Relaxed structures: Fm-3m Cu(110) on R3m BaTiO3(11-20)

8 cells of Cu(110) on 3 of BaTiO3(11-20), with [001] along [0001]; the film is strained by −2.7% and −3.0% in the plane and +2.9% along its normal. The learned potential PET-MAD placed the film on the substrate, for up to three pairs of terminations. DFT then relaxed up to 6 Å on each side of the interface, with the rest of the substrate held and the rest of the film rigid, and the same atoms of each slab alone.

The strained slab of Fm-3m Cu(110) alone (Cu80), relaxed in r2SCAN+rVV10:
80
Lattice="4.0169 5.6645 0 -7.9878 5.6645 0 0 0 25.6" pbc="T T F"
Cu 0.653 3.689 7.021
Cu -1.344 5.105 7.021
Cu -3.341 6.52 7.021
Cu 2.66 6.519 7.022
Cu -5.338 7.936 7.021
Cu 0.663 7.935 7.021
Cu -1.334 9.352 7.021
Cu -3.33 10.768 7.021
Cu 0.647 1.564 8.224
Cu -1.35 2.98 8.223
Cu -3.347 4.396 8.223
Cu 2.655 4.396 8.225
Cu -5.344 5.812 8.224
Cu 0.658 5.812 8.226
Cu -1.339 7.228 8.226
Cu -3.336 8.644 8.225
Cu 0.652 3.687 9.541
Cu -1.345 5.103 9.541
Cu -3.341 6.52 9.541
Cu 2.661 6.52 9.541
Cu -5.338 7.936 9.541
Cu 0.665 7.937 9.541
Cu -1.332 9.353 9.541
Cu -3.33 10.768 9.541
Cu 0.647 1.564 10.825
Cu -1.35 2.98 10.825
Cu -3.347 4.396 10.825
Cu 2.655 4.396 10.825
Cu -5.344 5.812 10.825
Cu 0.659 5.812 10.825
Cu -1.338 7.228 10.824
Cu -3.335 8.644 10.824
Cu 0.653 3.688 12.144
Cu -1.344 5.104 12.144
Cu -3.341 6.52 12.144
Cu 2.661 6.52 12.144
Cu -5.338 7.936 12.144
Cu 0.664 7.936 12.144
Cu -1.332 9.352 12.144
Cu -3.329 10.768 12.144
Cu 0.647 1.564 13.439
Cu -1.35 2.98 13.439
Cu -3.347 4.396 13.439
Cu 2.656 4.396 13.439
Cu -5.344 5.812 13.439
Cu 0.659 5.812 13.439
Cu -1.338 7.228 13.439
Cu -3.335 8.644 13.439
Cu 0.653 3.688 14.711
Cu -1.344 5.104 14.711
Cu -3.341 6.52 14.711
Cu 2.661 6.52 14.711
Cu -5.338 7.936 14.711
Cu 0.664 7.936 14.711
Cu -1.333 9.353 14.711
Cu -3.33 10.769 14.711
Cu 0.648 1.563 15.983
Cu -1.349 2.979 15.983
Cu -3.346 4.395 15.983
Cu 2.656 4.395 15.983
Cu -5.343 5.811 15.983
Cu 0.659 5.811 15.983
Cu -1.338 7.227 15.983
Cu -3.335 8.643 15.983
Cu 0.653 3.685 17.296
Cu -1.344 5.101 17.296
Cu -3.341 6.517 17.296
Cu 2.661 6.517 17.296
Cu -5.338 7.934 17.296
Cu 0.664 7.934 17.296
Cu -1.333 9.35 17.296
Cu -3.33 10.766 17.296
Cu 0.646 1.56 18.491
Cu -1.351 2.977 18.491
Cu -3.348 4.393 18.491
Cu 2.654 4.393 18.491
Cu -5.345 5.809 18.491
Cu 0.657 5.809 18.491
Cu -1.339 7.225 18.491
Cu -3.336 8.641 18.491
